Relaxed crystal structures

DyRh3C (Pm-3m), relaxed in r2SCAN:
{"group": "Pm-3m", "cell": {"a": 4.143}, "sites": [["Dy", "1a", 0, 0, 0], ["Rh", "3c", 0, 0.5, 0.5], ["C", "1b", 0.5, 0.5, 0.5]]}

ScCo3C (Pm-3m), no spin, relaxed in r2SCAN:
{"group": "Pm-3m", "cell": {"a": 3.776}, "sites": [["Sc", "1a", 0, 0, 0], ["Co", "3c", 0, 0.5, 0.5], ["C", "1b", 0.5, 0.5, 0.5]]}

YCo3C (Pm-3m), relaxed in r2SCAN:
{"group": "Pm-3m", "cell": {"a": 3.953}, "sites": [["Y", "1a", 0, 0, 0], ["Co", "3c", 0, 0.5, 0.5], ["C", "1b", 0.5, 0.5, 0.5]]}

ScCo3C (Cmcm), relaxed in r2SCAN:
{"group": "Cmcm", "cell": {"a": 3.534, "b": 10.453, "c": 6.667}, "sites": [["Sc", "4c", 0, 0.5354, 0.25], ["Co", "8f", 0, 0.8342, 0.0558], ["Co", "4c", 0, 0.2687, 0.25], ["C", "4a", 0, 0, 0]]}

ScCo3C (P63/mmc), relaxed in r2SCAN:
{"group": "P6_3/mmc", "cell": {"a": 5.324, "c": 9.091}, "sites": [["Sc", "2a", 0, 0, 0], ["Sc", "2c", "1/3", "2/3", 0.25], ["C", "4f", "1/3", "2/3", 0.6171], ["Co", "6g", 0.5, 0, 0], ["Co", "6h", 0.8264, 0.6528, 0.25]]}
